Relaxed crystal structures

Li2La2Ti3O10 (I4/mmm), relaxed in r2SCAN+U:
{"group": "I4/mmm", "cell": {"a": 3.855, "c": 26.397}, "sites": [["Li", "4d", 0, 0.5, 0.25], ["La", "4e", 0, 0, 0.4184], ["Ti", "2a", 0, 0, 0], ["Ti", "4e", 0, 0, 0.1589], ["O", "4c", 0, 0.5, 0], ["O", "4e", 0, 0, 0.0731], ["O", "8g", 0, 0.5, 0.1437], ["O", "4e", 0, 0, 0.2259]]}

La2Ti3O9 (P4/mmm), relaxed in r2SCAN+U:
{"group": "P4/mmm", "cell": {"a": 3.844, "c": 11.983}, "sites": [["La", "2h", 0.5, 0.5, 0.1795], ["Ti", "1a", 0, 0, 0], ["Ti", "2g", 0, 0, 0.3497], ["O", "2f", 0, 0.5, 0], ["O", "2g", 0, 0, 0.1613], ["O", "4i", 0, 0.5, 0.3148], ["O", "1b", 0, 0, 0.5]]}

Ac2Ti3O9 (P4/mmm), relaxed in r2SCAN+U:
{"group": "P4/mmm", "cell": {"a": 3.877, "c": 12.235}, "sites": [["Ac", "2h", 0.5, 0.5, 0.1789], ["Ti", "1a", 0, 0, 0], ["Ti", "2g", 0, 0, 0.3533], ["O", "2f", 0, 0.5, 0], ["O", "2g", 0, 0, 0.1594], ["O", "4i", 0, 0.5, 0.3192], ["O", "1b", 0, 0, 0.5]]}

La2Ti2O7 (I4/mmm), relaxed in r2SCAN+U:
{"group": "I4/mmm", "cell": {"a": 3.721, "c": 21.905}, "sites": [["La", "4e", 0, 0, 0.3165], ["Ti", "4e", 0, 0, 0.0822], ["O", "2a", 0, 0, 0], ["O", "8g", 0, 0.5, 0.1058], ["O", "4e", 0, 0, 0.2068]]}

La2Ti4O11 (Cmmm), relaxed in r2SCAN+U:
{"group": "Cmmm", "cell": {"a": 3.831, "b": 28.583, "c": 3.84}, "sites": [["La", "4j", 0, 0.3645, 0.5], ["Ti", "4i", 0, 0.063, 0], ["Ti", "4i", 0, 0.2089, 0], ["O", "2a", 0, 0, 0], ["O", "4i", 0, 0.4211, 0], ["O", "4j", 0, 0.0772, 0.5], ["O", "4i", 0, 0.1428, 0], ["O", "4i", 0, 0.2821, 0], ["O", "4j", 0, 0.2012, 0.5]]}

La2Ti4O11 (C2/m), relaxed in r2SCAN+U:
{"group": "C2/m", "cell": {"a": 28.429, "b": 3.831, "c": 3.87, "beta": 91}, "sites": [["La", "4i", 0.3645, 0, 0.4742], ["Ti", "4i", 0.0633, 0, 0.0125], ["Ti", "4i", 0.2094, 0, 0.0487], ["O", "2a", 0, 0, 0], ["O", "4i", 0.0773, 0, 0.5081], ["O", "4i", 0.143, 0, 0.0063], ["O", "4i", 0.2018, 0, 0.5123], ["O", "4i", 0.2823, 0, 0.9989], ["O", "4i", 0.421, 0, 0.9888]]}

La2Ti4O11 (C2/m), relaxed in r2SCAN:
{"group": "C2/m", "cell": {"a": 28.343, "b": 3.827, "c": 3.877, "beta": 91.17}, "sites": [["La", "4i", 0.3643, 0, 0.4708], ["Ti", "4i", 0.0634, 0, 0.0179], ["Ti", "4i", 0.2096, 0, 0.0545], ["O", "2a", 0, 0, 0], ["O", "4i", 0.0773, 0, 0.5068], ["O", "4i", 0.1432, 0, 0.0056], ["O", "4i", 0.2022, 0, 0.5129], ["O", "4i", 0.2826, 0, 0.9991], ["O", "4i", 0.421, 0, 0.9891]]}

La2Ti3O9 (I4mm), relaxed in r2SCAN+U:
{"group": "I4mm", "cell": {"a": 3.84, "c": 25.239}, "sites": [["La", "2a", 0, 0, 0.5938], ["La", "2a", 0, 0, 0.4091], ["Ti", "2a", 0, 0, -0.0059], ["Ti", "2a", 0, 0, 0.177], ["Ti", "2a", 0, 0, 0.8338], ["O", "4b", 0, 0.5, -0.0176], ["O", "2a", 0, 0, 0.0654], ["O", "2a", 0, 0, 0.9078], ["O", "4b", 0, 0.5, 0.1503], ["O", "4b", 0, 0.5, 0.8386], ["O", "2a", 0, 0, 0.242]]}
